Relaxed structures from a DFT study of an O vacancy in a stack of monoclinic HfO2(010) between TiN(001) electrodes with 3.7 more O per nm²

They can include metastable forms and reference structures, such as a clean host or a free molecule. Learned potentials proposed many of the starting structures, and made any amorphous part.

A periodic cell (Hf56N60O119Ti60, net moment 1 μB), relaxed in r2SCAN:
295
Lattice="10.59 0 0 3.6134 10.0883 0 -0.6001 1.0899 30.2853" pbc="T T T"
N 4.676 1.219 0.085
N 11.141 2.071 0.109
N 7.026 2.886 0.092
N 2.931 3.759 0.054
N 9.39 4.548 0.117
N 11.793 6.21 0.088
N 7.659 7.094 0.096
N 3.529 7.962 0.081
N 10.012 8.751 0.124
N 5.922 9.67 0.055
N 5.304 5.44 0.164
Ti 8.773 0.361 2.132
N 6.725 0.79 2.111
N 2.608 1.645 2.119
N 9.087 2.465 2.122
N 4.974 3.312 2.119
N 11.459 4.152 2.126
N 7.342 4.993 2.149
N 3.238 5.847 2.129
N 9.711 6.659 2.122
N 5.602 7.542 2.112
N 12.071 8.348 2.117
N 7.968 9.203 2.137
N 3.851 10.05 2.106
Ti 4.677 1.199 2.168
Ti 11.14 2.067 2.151
Ti 7.025 2.901 2.18
Ti 2.919 3.744 2.174
Ti 9.397 4.557 2.183
Ti 5.3 5.428 2.202
Ti 11.768 6.239 2.186
Ti 7.654 7.101 2.193
Ti 3.545 7.954 2.177
Ti 10.01 8.767 2.179
Ti 5.915 9.648 2.165
Ti 4.972 3.308 4.248
Ti 5.599 7.537 4.238
Ti 12.071 8.37 4.242
N 8.775 0.372 4.264
Ti 6.725 0.786 4.267
N 4.663 1.215 4.269
Ti 2.601 1.643 4.273
N 11.14 2.058 4.275
Ti 9.091 2.461 4.266
N 7.031 2.889 4.276
N 2.919 3.741 4.267
Ti 11.459 4.148 4.299
N 9.398 4.568 4.274
Ti 7.34 4.981 4.302
N 5.288 5.42 4.275
Ti 3.235 5.848 4.28
N 11.765 6.259 4.27
Ti 9.704 6.67 4.263
N 7.652 7.097 4.265
N 3.541 7.95 4.267
N 10.02 8.776 4.271
Ti 7.968 9.209 4.292
N 5.909 9.628 4.263
Ti 3.848 10.057 4.274
Ti 5.287 5.416 6.345
Ti 7.64 7.089 6.338
Ti 8.775 0.364 6.389
N 6.718 0.784 6.42
Ti 4.649 1.23 6.37
N 2.601 1.639 6.427
Ti 0.552 2.068 6.407
N 9.088 2.468 6.434
Ti 7.024 2.871 6.373
N 4.971 3.315 6.402
Ti 2.93 3.75 6.359
N 11.458 4.169 6.423
Ti 9.393 4.564 6.363
N 7.338 4.976 6.428
N 3.229 5.859 6.416
Ti 11.759 6.278 6.354
N 9.701 6.671 6.411
N 5.597 7.525 6.391
Ti 3.543 7.963 6.359
N 12.071 8.366 6.416
Ti 10.02 8.773 6.366
N 7.966 9.205 6.419
Ti 5.915 9.617 6.359
N 3.852 10.054 6.417
N 8.774 0.36 8.431
N 2.927 3.766 8.415
N 5.281 5.423 8.443
N 7.636 7.078 8.378
N 3.551 7.973 8.432
N 5.915 9.632 8.445
N 4.651 1.21 8.453
N 7.016 2.848 8.486
Ti 11.497 4.255 8.547
N 9.409 4.556 8.459
N 11.735 6.306 8.45
N 10.009 8.758 8.488
Ti 6.742 0.815 8.567
Ti 2.579 1.603 8.554
N 0.562 2.092 8.603
Ti 9.14 2.49 8.597
Ti 7.306 4.92 8.568
Ti 3.27 5.928 8.55
Ti 9.644 6.625 8.554
Ti 5.699 7.501 8.63
Ti 7.979 9.242 8.553
Ti 3.831 9.979 8.562
Ti 4.883 3.328 8.651
Ti 11.989 8.339 8.676
O 5.799 7.57 10.443
O 4.866 3.263 10.46
O 11.784 4.311 10.516
O 7.33 4.553 10.485
O 3.215 6.337 10.453
O 9.278 6.651 10.456
O 8.169 9.298 10.512
O 3.624 9.877 10.547
O 6.976 0.815 10.579
O 2.377 1.544 10.608
O 9.242 2.263 10.584
O 11.782 8.533 10.61
Hf 0.633 2.486 11.194
Hf 6.512 2.719 11.354
Hf 4.183 8.008 11.424
Hf 9.821 8.37 11.4
Hf 12.429 10.427 11.618
Hf 7.142 10.497 11.873
Hf 2.562 5.203 11.979
Hf 8.12 5.629 11.973
O 5.151 1.484 12.488
O 10.395 1.421 12.698
O 4.145 6.514 12.769
O 9.612 6.796 12.825
O 5.653 9.121 12.752
O 6.556 4.067 12.944
O 11.001 9.241 12.939
O 7.728 1.677 13.014
O 1.174 3.855 12.958
O 2.982 9.033 12.957
O 8.363 9.142 13.047
O 3.791 4.059 13.078
O 9.117 4.275 13.06
O 12.195 6.461 13.206
O 6.882 6.587 13.185
O 2.533 1.419 13.354
Hf 5.257 5.372 13.971
Hf 10.591 5.412 14.021
Hf 4.448 10.385 13.986
Hf 9.732 10.515 13.987
Hf 7.912 3.209 14.438
Hf 7.048 8.212 14.413
Hf 12.336 8.198 14.43
Hf 2.611 3.122 14.473
O 6.223 2.107 15.146
O 0.932 1.998 15.211
O 5.384 7.105 15.162
O 10.714 7.09 15.244
O 1.395 4.515 15.549
O 6.689 4.556 15.547
O 3.187 9.548 15.49
O 5.855 9.556 15.531
O 8.513 9.596 15.525
O 11.136 9.585 15.543
O 4.056 4.527 15.551
O 9.338 4.511 15.605
O 8.857 2.046 15.844
O 3.578 2.062 15.92
O 2.725 7.098 15.86
O 8.012 7.135 15.855
Hf 10.586 3.083 16.541
Hf 5.26 3.145 16.608
Hf 4.421 8.163 16.578
Hf 9.716 8.196 16.59
Hf 2.652 5.415 17.024
Hf 7.901 5.471 17.003
Hf 7.118 10.444 17.034
Hf 12.399 10.451 17.031
O 5.206 1.427 17.75
O 9.629 6.396 17.743
O 4.361 6.469 17.735
O 10.448 1.464 17.777
O 1.124 4.035 18.088
O 6.568 4.033 18.083
O 8.329 9.047 18.149
O 3.028 9.079 18.142
O 5.673 9.074 18.067
O 10.971 9.067 18.078
O 3.854 4.019 18.159
O 2.541 1.438 18.486
O 7.84 1.451 18.481
O 1.745 6.494 18.505
O 6.984 6.496 18.485
Hf 5.284 5.416 19.203
Hf 10.633 5.481 19.234
Hf 9.743 10.441 19.194
Hf 4.453 10.454 19.189
Hf 2.568 3.151 19.63
Hf 7.036 8.205 19.625
Hf 12.364 8.223 19.642
Hf 7.818 3.117 19.674
O 0.869 2.078 20.332
O 6.151 2.09 20.328
O 5.325 7.124 20.331
O 10.642 7.166 20.333
O 9.294 4.492 20.516
O 3.997 4.551 20.666
O 3.182 9.584 20.668
O 5.814 9.577 20.733
O 8.46 9.594 20.653
O 11.118 9.602 20.74
O 1.352 4.539 20.76
O 6.641 4.539 20.764
O 3.494 2.099 21.081
O 8.817 2.081 21.088
O 2.682 7.128 21.087
O 7.989 7.13 21.057
Hf 10.511 3.142 21.78
Hf 5.193 3.175 21.805
Hf 4.38 8.185 21.791
Hf 9.672 8.219 21.8
Hf 2.615 5.41 22.244
Hf 7.898 5.464 22.241
Hf 7.061 10.465 22.215
Hf 12.381 10.468 22.239
O 5.151 1.451 22.886
O 9.616 6.501 22.933
O -0.109 1.459 22.959
O 4.314 6.48 22.963
O 1.183 4.006 23.287
O 3.821 4 23.303
O 6.471 4.058 23.292
O 9.134 4.066 23.284
O 2.994 9.077 23.305
O 5.631 9.056 23.262
O 8.278 9.077 23.258
O 10.953 9.073 23.266
O 7.824 1.494 23.61
O 1.624 6.505 23.608
O 6.951 6.509 23.647
O 2.505 1.402 23.698
Hf 9.746 10.488 24.33
Hf 5.27 5.411 24.396
Hf 10.588 5.412 24.381
Hf 4.413 10.391 24.398
Hf 2.596 3.09 24.837
Hf 7.887 3.2 24.804
Hf 7.073 8.249 24.84
Hf 12.34 8.195 24.831
O 6.185 2.101 25.448
O 5.457 7.025 25.631
O 10.721 7.14 25.624
O 8.548 9.551 25.725
O 0.989 1.843 25.817
O 3.974 4.464 25.774
O 9.35 4.566 25.84
O 3.215 9.341 25.821
O 1.333 4.367 25.89
O 5.78 9.541 25.88
O 11.159 9.75 25.871
O 2.733 6.807 26.01
O 8.181 7.1 26.04
O 8.911 2.104 26.128
O 6.687 4.48 26.069
O 3.569 2.036 26.34
Hf 9.76 8.401 26.84
Hf 5.199 3.107 26.94
Hf 4.226 7.974 26.864
Hf 10.493 3.186 27.199
Hf 2.523 5.232 27.421
Hf 8.121 5.586 27.359
Hf 5.825 10.893 27.469
Hf 8.094 1.015 27.617
O 10.067 1.262 28.242
O 6.358 1.972 28.205
O 1.745 2.703 28.249
O 11.156 5.076 28.217
O 8.722 3.758 28.277
O 4.174 4.303 28.31
O 5.016 9.057 28.346
O 11.136 9.284 28.31
O 6.53 6.04 28.38
O 3.065 6.952 28.376
O 9.107 7.261 28.365
O 7.474 10.343 28.363
Ti 10.94 5.269 30.139
N 8.163 1.428 30.224
Ti 6.64 6.108 30.19
Ti 7.457 10.28 30.17
Ti 3.196 11.12 30.225
Ti 6.15 1.916 30.265
Ti 1.982 2.704 30.255
Ti 8.509 3.634 30.258
Ti 4.361 4.364 30.268
Ti 2.696 6.981 30.27
Ti 9.068 7.674 30.259
Ti 5.033 8.689 30.26
Ti 11.43 9.35 30.274

A periodic cell (Hf56N60O119Ti60), relaxed in r2SCAN:
295
Lattice="10.59 0 0 3.6134 10.0883 0 -0.6001 1.0899 30.2853" pbc="T T T"
N 8.749 0.357 0.042
N 4.669 1.215 0.1
N 11.134 2.066 0.098
N 7.016 2.896 0.101
N 2.926 3.76 0.064
N 9.386 4.548 0.121
N 11.79 6.22 0.081
N 7.654 7.096 0.093
N 3.517 7.976 0.07
N 10.01 8.758 0.137
N 5.905 9.667 0.087
N 5.298 5.442 0.16
N 6.718 0.795 2.122
N 2.602 1.646 2.114
N 9.081 2.472 2.118
N 4.966 3.316 2.12
N 11.454 4.156 2.12
N 7.337 4.997 2.149
N 3.233 5.853 2.123
N 9.707 6.661 2.121
N 5.595 7.544 2.11
N 12.066 8.35 2.114
N 7.963 9.203 2.143
N 3.843 10.053 2.108
Ti 8.772 0.363 2.16
Ti 4.664 1.2 2.181
Ti 11.135 2.062 2.159
Ti 7.023 2.908 2.187
Ti 2.909 3.749 2.172
Ti 9.395 4.562 2.184
Ti 5.293 5.435 2.198
Ti 11.766 6.243 2.184
Ti 7.649 7.102 2.192
Ti 3.534 7.967 2.177
Ti 10.011 8.768 2.19
Ti 5.903 9.643 2.172
Ti 4.967 3.314 4.246
Ti 5.595 7.537 4.237
Ti 12.067 8.368 4.248
N 8.772 0.374 4.272
Ti 6.721 0.79 4.278
N 4.66 1.217 4.271
Ti 2.598 1.644 4.264
N 11.137 2.059 4.27
Ti 9.088 2.466 4.251
N 7.028 2.893 4.279
N 2.916 3.745 4.263
Ti 11.455 4.154 4.294
N 9.396 4.57 4.275
Ti 7.337 4.985 4.305
N 5.284 5.424 4.275
Ti 3.231 5.851 4.279
N 11.761 6.261 4.271
Ti 9.702 6.671 4.263
N 7.649 7.098 4.267
N 3.537 7.952 4.267
N 10.017 8.777 4.279
Ti 7.965 9.208 4.295
N 5.904 9.629 4.263
Ti 3.844 10.056 4.29
Ti 5.285 5.419 6.35
Ti 7.64 7.087 6.345
Ti 8.774 0.372 6.383
N 6.717 0.788 6.428
Ti 4.655 1.234 6.36
N 2.601 1.639 6.419
Ti 0.547 2.071 6.381
N 9.09 2.47 6.434
Ti 7.03 2.879 6.369
N 4.969 3.319 6.398
Ti 2.922 3.754 6.351
N 11.457 4.172 6.428
Ti 9.399 4.555 6.365
N 7.338 4.978 6.433
N 3.226 5.861 6.421
Ti 11.756 6.279 6.358
N 9.7 6.669 6.419
N 5.596 7.524 6.392
Ti 3.537 7.96 6.358
N 12.068 8.367 6.421
Ti 10.024 8.772 6.37
N 7.966 9.206 6.421
Ti 5.91 9.614 6.355
N 3.851 10.05 6.423
N 8.775 0.368 8.444
N 4.65 1.218 8.441
N 2.923 3.764 8.404
N 5.279 5.426 8.45
N 7.636 7.08 8.383
N 3.546 7.974 8.421
N 5.917 9.626 8.439
N 0.57 2.076 8.497
N 7.027 2.856 8.453
N 9.416 4.546 8.473
N 11.732 6.302 8.462
N 10.007 8.762 8.477
Ti 7.985 9.25 8.546
Ti 6.753 0.846 8.571
Ti 2.576 1.596 8.554
Ti 4.865 3.333 8.643
Ti 11.51 4.236 8.58
Ti 7.304 4.903 8.574
Ti 3.265 5.941 8.561
Ti 9.642 6.616 8.569
Ti 5.705 7.503 8.643
Ti 3.827 9.976 8.57
Ti 9.177 2.489 8.677
Ti 11.975 8.347 8.71
O 2.381 1.506 10.548
O 4.803 3.271 10.45
O 1.243 4.257 10.533
O 7.305 4.508 10.496
O 3.214 6.374 10.464
O 9.262 6.642 10.465
O 5.807 7.585 10.454
O 8.179 9.329 10.516
O 6.996 0.918 10.573
O 9.412 2.262 10.59
O 11.731 8.557 10.612
O 3.616 9.854 10.556
Hf 0.762 2.477 11.418
Hf 6.4 2.733 11.431
Hf 9.789 8.358 11.443
Hf 4.201 8.031 11.463
Hf 12.419 10.467 11.632
Hf 7.109 10.473 11.882
Hf 2.55 5.254 11.997
Hf 8.076 5.624 11.975
O 5.063 1.502 12.543
O 10.271 1.432 12.789
O 4.12 6.536 12.802
O 9.551 6.815 12.847
O 5.638 9.163 12.771
O 10.98 9.268 12.936
O 7.664 1.709 13.004
O 1.128 3.925 12.994
O 6.519 4.098 12.972
O 2.968 9.043 12.964
O 2.31 1.578 13.137
O 3.751 4.086 13.092
O 9.083 4.291 13.055
O 8.336 9.152 13.056
O 12.15 6.504 13.191
O 6.845 6.605 13.18
Hf 5.235 5.389 14.008
Hf 10.549 5.44 14.038
Hf 4.407 10.401 14.024
Hf 9.718 10.518 14.02
Hf 12.325 8.21 14.445
Hf 2.566 3.147 14.502
Hf 7.904 3.221 14.459
Hf 7.061 8.184 14.461
O 0.928 2.009 15.243
O 6.224 2.111 15.158
O 5.386 7.11 15.19
O 10.713 7.112 15.247
O 3.172 9.552 15.505
O 5.85 9.573 15.515
O 8.5 9.604 15.531
O 11.127 9.607 15.537
O 1.377 4.535 15.563
O 4.037 4.53 15.562
O 9.333 4.527 15.578
O 6.684 4.553 15.572
O 8.848 2.052 15.842
O 3.589 2.04 15.852
O 2.725 7.098 15.851
O 8.034 7.12 15.856
Hf 10.54 3.126 16.6
Hf 5.254 3.158 16.611
Hf 4.405 8.169 16.596
Hf 9.701 8.2 16.605
Hf 2.638 5.423 17.044
Hf 7.109 10.454 17.034
Hf 12.386 10.466 17.046
Hf 7.94 5.413 17.075
O 5.187 1.444 17.748
O 10.444 1.454 17.78
O 4.342 6.481 17.754
O 9.632 6.476 17.757
O 1.158 4.026 18.095
O 6.535 4.034 18.095
O 3.016 9.072 18.143
O 5.667 9.077 18.064
O 10.964 9.091 18.079
O 3.85 4.023 18.159
O 8.314 9.073 18.154
O 2.533 1.446 18.475
O 7.835 1.466 18.484
O 6.986 6.495 18.497
O 12.293 6.491 18.486
Hf 5.287 5.418 19.202
Hf 10.565 5.423 19.194
Hf 4.445 10.453 19.186
Hf 9.746 10.476 19.198
Hf 2.577 3.15 19.631
Hf 7.885 3.179 19.634
Hf 7.042 8.207 19.625
Hf 12.335 8.198 19.629
O 0.887 2.068 20.343
O 6.166 2.103 20.331
O 5.33 7.129 20.331
O 10.62 7.146 20.325
O 9.309 4.52 20.625
O 4.014 4.546 20.67
O 3.178 9.583 20.663
O 5.819 9.582 20.73
O 8.468 9.6 20.664
O 11.117 9.596 20.739
O 1.361 4.526 20.756
O 6.661 4.549 20.764
O 3.521 2.091 21.079
O 8.843 2.086 21.064
O 2.687 7.121 21.071
O 7.985 7.135 21.07
Hf 10.529 3.14 21.779
Hf 5.22 3.166 21.788
Hf 4.379 8.192 21.773
Hf 9.684 8.205 21.779
Hf 2.621 5.406 22.219
Hf 7.922 5.452 22.229
Hf 7.072 10.461 22.211
Hf 12.383 10.48 22.215
O -0.121 1.461 22.974
O 5.134 1.485 22.961
O 4.312 6.493 22.958
O 9.617 6.509 22.956
O 1.199 3.999 23.292
O 3.829 4.014 23.298
O 6.48 4.04 23.309
O 9.155 4.064 23.307
O 2.993 9.079 23.287
O 5.638 9.054 23.253
O 8.289 9.085 23.261
O 10.955 9.075 23.263
O 7.798 1.51 23.584
O 1.628 6.495 23.592
O 6.952 6.501 23.638
O 2.494 1.407 23.677
Hf 9.767 10.47 24.319
Hf 5.272 5.423 24.37
Hf 10.595 5.405 24.377
Hf 4.421 10.389 24.38
Hf 2.61 3.094 24.808
Hf 7.924 3.207 24.795
Hf 7.095 8.229 24.819
Hf 12.371 8.174 24.803
O 5.48 7.012 25.639
O 10.761 7.109 25.636
O 6.399 1.953 25.677
O 8.578 9.53 25.729
O 1.049 1.817 25.825
O 3.995 4.46 25.771
O 3.243 9.325 25.799
O 11.199 9.691 25.836
O 1.35 4.345 25.893
O 9.36 4.569 25.855
O 5.811 9.517 25.856
O 9.033 2.094 26.039
O 2.777 6.796 25.989
O 8.204 7.081 26.026
O 6.69 4.452 26.05
O 3.65 2.024 26.288
Hf 9.776 8.362 26.83
Hf 5.222 3.137 26.943
Hf 4.255 7.984 26.859
Hf 10.501 3.149 27.194
Hf 7.963 1.045 27.414
Hf 2.541 5.251 27.39
Hf 8.129 5.581 27.359
Hf 5.927 10.88 27.402
O 9.901 1.264 28.237
O 11.187 5.056 28.216
O 6.34 2.016 28.274
O 1.722 2.61 28.255
O 8.715 3.76 28.269
O 4.155 4.283 28.311
O 5.03 9.101 28.334
O 11.091 9.353 28.295
O 6.524 6.027 28.371
O 3.071 6.966 28.367
O 9.116 7.239 28.362
O 7.528 10.341 28.375
Ti 10.946 5.265 30.119
Ti 6.628 6.109 30.184
Ti 11.412 9.375 30.248
Ti 7.467 10.278 30.183
Ti 3.156 11.124 30.152
Ti 6.143 1.927 30.272
Ti 1.966 2.679 30.256
Ti 8.505 3.636 30.257
Ti 4.348 4.362 30.28
Ti 2.689 6.995 30.26
Ti 9.067 7.671 30.265
Ti 5.029 8.708 30.255

A periodic cell (Hf56N60O119Ti60), relaxed in r2SCAN:
295
Lattice="10.59 0 0 3.6134 10.0883 0 -0.6001 1.0899 30.2853" pbc="T T T"
N 2.923 3.753 0.043
N 5.917 9.666 0.04
N 4.667 1.21 0.083
N 11.131 2.062 0.107
N 7.019 2.878 0.093
N 9.376 4.54 0.11
N 11.785 6.205 0.088
N 7.65 7.086 0.099
N 3.519 7.952 0.086
N 10.004 8.742 0.124
N 5.295 5.431 0.165
Ti 8.767 0.351 2.123
N 6.717 0.779 2.114
N 2.599 1.636 2.119
Ti 11.13 2.054 2.146
N 9.078 2.453 2.124
N 4.966 3.301 2.121
N 11.449 4.142 2.125
N 3.229 5.837 2.136
N 9.703 6.65 2.127
N 5.593 7.532 2.117
N 12.062 8.339 2.125
N 7.96 9.192 2.138
N 3.844 10.039 2.111
Ti 4.671 1.187 2.166
Ti 7.016 2.889 2.18
Ti 2.91 3.731 2.173
Ti 9.387 4.543 2.182
N 7.333 4.983 2.153
Ti 5.292 5.418 2.203
Ti 11.758 6.233 2.186
Ti 7.645 7.091 2.196
Ti 3.538 7.946 2.178
Ti 10.003 8.758 2.178
Ti 5.904 9.64 2.161
Ti 4.964 3.295 4.244
Ti 5.588 7.524 4.236
N 8.767 0.358 4.263
Ti 6.717 0.772 4.266
N 4.656 1.2 4.268
Ti 2.593 1.63 4.272
N 11.132 2.046 4.277
Ti 9.082 2.448 4.272
N 7.022 2.877 4.277
N 2.91 3.726 4.267
Ti 11.45 4.134 4.29
N 9.389 4.556 4.277
Ti 7.332 4.97 4.306
N 5.279 5.407 4.277
Ti 3.224 5.834 4.289
N 11.756 6.244 4.271
Ti 9.696 6.657 4.263
N 7.643 7.084 4.272
N 3.533 7.935 4.273
Ti 12.064 8.353 4.261
N 10.012 8.762 4.274
Ti 7.962 9.193 4.295
N 5.901 9.613 4.262
Ti 3.84 10.043 4.277
Ti 5.285 5.4 6.347
Ti 7.626 7.076 6.347
Ti 8.761 0.356 6.391
N 6.709 0.765 6.421
Ti 4.647 1.209 6.368
N 2.597 1.62 6.415
Ti 0.54 2.05 6.417
N 9.074 2.455 6.428
Ti 7.013 2.856 6.377
N 4.965 3.297 6.401
Ti 2.926 3.726 6.358
N 11.448 4.148 6.425
Ti 9.379 4.553 6.368
N 7.329 4.963 6.433
N 3.22 5.839 6.407
Ti 11.745 6.25 6.358
N 9.69 6.657 6.413
N 5.585 7.509 6.397
Ti 3.541 7.95 6.37
N 12.066 8.347 6.425
Ti 10.009 8.754 6.372
N 7.96 9.185 6.421
Ti 5.915 9.594 6.359
N 3.844 10.039 6.41
N 8.762 0.347 8.421
N 4.651 1.187 8.449
N 2.925 3.741 8.414
N 5.273 5.405 8.447
N 11.718 6.271 8.444
N 7.618 7.066 8.409
N 5.912 9.612 8.425
Ti 2.618 1.582 8.524
N 7.005 2.829 8.514
N 9.4 4.544 8.458
Ti 3.255 5.86 8.497
N 3.543 7.963 8.509
N 10.014 8.735 8.536
Ti 3.831 9.997 8.526
Ti 6.722 0.768 8.563
N 0.546 2.071 8.64
Ti 9.078 2.473 8.564
Ti 11.473 4.233 8.556
Ti 7.299 4.935 8.569
Ti 9.657 6.614 8.558
Ti 12.009 8.329 8.598
Ti 7.969 9.2 8.562
Ti 4.903 3.308 8.662
Ti 5.663 7.5 8.654
O 3.079 6.186 10.393
O 2.463 1.481 10.55
O 4.92 3.234 10.467
O 1.157 4.158 10.546
O 7.363 4.588 10.489
O 9.333 6.663 10.462
O 5.614 7.635 10.456
O 8.164 9.261 10.518
O 3.658 10.022 10.533
O 6.947 0.706 10.613
O 9.107 2.245 10.573
O 11.97 8.505 10.636
Hf 0.604 2.266 10.96
Hf 3.84 7.937 11.19
Hf 6.6 2.719 11.318
Hf 9.886 8.408 11.356
Hf 12.427 10.439 11.632
Hf 3.586 0.428 11.879
Hf 2.52 5.13 11.995
Hf 8.183 5.645 11.979
O 5.205 1.509 12.506
O 10.435 1.449 12.647
O 4.15 6.52 12.629
O 9.677 6.816 12.816
O 5.8 9.197 12.839
O 6.587 4.071 12.921
O 3.047 9.029 12.916
O 11.059 9.247 12.944
O 7.765 1.691 13.03
O 8.461 9.149 13.03
O 1.193 3.958 13.098
O 3.825 4.06 13.058
O 9.133 4.322 13.145
O 12.236 6.499 13.213
O 6.917 6.611 13.153
O 2.555 1.503 13.309
Hf 5.262 5.427 13.88
Hf 4.504 10.41 13.928
Hf 9.78 10.539 13.975
Hf 10.633 5.45 14.052
Hf 7.047 8.285 14.326
Hf 12.385 8.221 14.409
Hf 2.643 3.161 14.466
Hf 7.923 3.235 14.451
O 5.395 7.139 15.108
O 0.996 1.988 15.214
O 6.267 2.117 15.175
O 10.759 7.113 15.286
O 4.083 4.561 15.528
O 6.688 4.596 15.514
O 3.223 9.573 15.461
O 5.886 9.584 15.546
O 8.553 9.637 15.521
O 11.168 9.599 15.55
O 1.421 4.531 15.607
O 9.332 4.504 15.723
O 8.914 2.047 15.826
O 8.023 7.208 15.83
O 3.619 2.091 15.927
O 2.764 7.122 15.857
Hf 10.658 3.061 16.51
Hf 4.461 8.188 16.549
Hf 5.286 3.173 16.596
Hf 9.745 8.24 16.575
Hf 7.863 5.595 16.916
Hf 2.698 5.444 17.016
Hf 7.144 10.469 17.026
Hf 12.428 10.468 17.017
O 4.414 6.488 17.718
O 5.226 1.455 17.769
O 10.446 1.516 17.81
O 9.608 6.307 17.758
O 1.124 4.047 18.114
O 6.685 4.047 18.075
O 3.053 9.115 18.134
O 5.693 9.098 18.073
O 8.35 9.055 18.145
O 10.986 9.072 18.081
O 3.899 4.041 18.161
O 2.55 1.465 18.477
O 7.845 1.459 18.476
O 1.795 6.541 18.497
O 6.977 6.536 18.47
Hf 5.313 5.435 19.208
Hf 9.739 10.426 19.193
Hf 4.474 10.47 19.192
Hf 10.717 5.549 19.26
Hf 2.577 3.17 19.63
Hf 7.037 8.225 19.628
Hf 7.749 3.057 19.721
Hf 12.396 8.27 19.65
O 0.891 2.082 20.346
O 9.314 4.396 20.253
O 5.337 7.127 20.346
O 6.126 2.065 20.372
O 10.674 7.204 20.354
O 3.997 4.567 20.665
O 3.194 9.601 20.672
O 5.817 9.585 20.74
O 8.458 9.597 20.653
O 11.125 9.629 20.74
O 6.637 4.537 20.785
O 1.351 4.559 20.775
O 8.002 7.125 21.04
O 3.485 2.113 21.09
O 8.805 2.079 21.118
O 2.689 7.145 21.09
Hf 10.501 3.137 21.767
Hf 5.165 3.194 21.838
Hf 4.381 8.191 21.809
Hf 9.666 8.239 21.816
Hf 7.05 10.481 22.233
Hf 2.609 5.426 22.261
Hf 7.854 5.509 22.277
Hf 12.376 10.47 22.264
O 5.134 1.461 22.901
O 9.598 6.51 22.927
O -0.109 1.469 22.959
O 4.308 6.486 22.979
O 9.106 4.083 23.232
O 1.162 4.013 23.284
O 3.801 4.008 23.313
O 6.447 4.08 23.312
O 2.989 9.082 23.316
O 5.625 9.068 23.274
O 8.268 9.084 23.265
O 10.945 9.083 23.268
O 7.816 1.502 23.619
O 1.606 6.519 23.605
O 2.492 1.411 23.706
O 6.927 6.537 23.659
Hf 9.738 10.498 24.349
Hf 5.249 5.414 24.437
Hf 10.577 5.414 24.381
Hf 4.403 10.399 24.417
Hf 7.872 3.208 24.812
Hf 12.327 8.197 24.849
Hf 2.576 3.091 24.861
Hf 7.059 8.273 24.869
O 6.163 2.121 25.438
O 5.442 7.04 25.645
O 10.7 7.145 25.621
O 8.536 9.564 25.735
O 0.971 1.855 25.819
O 3.952 4.468 25.785
O 9.326 4.567 25.819
O 3.203 9.343 25.832
O 1.312 4.379 25.891
O 5.767 9.563 25.892
O 11.146 9.752 25.869
O 2.707 6.805 26.019
O 8.162 7.108 26.049
O 8.884 2.106 26.14
O 6.667 4.491 26.069
O 3.548 2.04 26.355
Hf 9.751 8.409 26.85
Hf 4.198 7.966 26.883
Hf 5.182 3.104 26.956
Hf 10.48 3.194 27.212
Hf 8.124 5.596 27.379
Hf 2.493 5.218 27.454
Hf 5.785 10.895 27.505
Hf 8.101 1.028 27.658
O 10.095 1.264 28.237
O 6.341 1.964 28.202
O 1.745 2.734 28.244
O 11.119 5.075 28.22
O 8.701 3.745 28.27
O 4.169 4.306 28.315
O 11.136 9.284 28.306
O 6.526 6.037 28.381
O 3.045 6.943 28.381
O 9.101 7.266 28.367
O 5 9.043 28.353
O 7.45 10.336 28.36
N 8.158 1.418 30.198
Ti 10.925 5.26 30.169
Ti 6.634 6.099 30.196
Ti 7.444 10.272 30.17
Ti 3.194 11.118 30.24
Ti 6.14 1.903 30.273
Ti 1.979 2.704 30.264
Ti 8.495 3.624 30.262
Ti 4.354 4.361 30.278
Ti 2.682 6.971 30.281
Ti 9.059 7.67 30.272
Ti 5.024 8.676 30.274
Ti 11.427 9.339 30.278
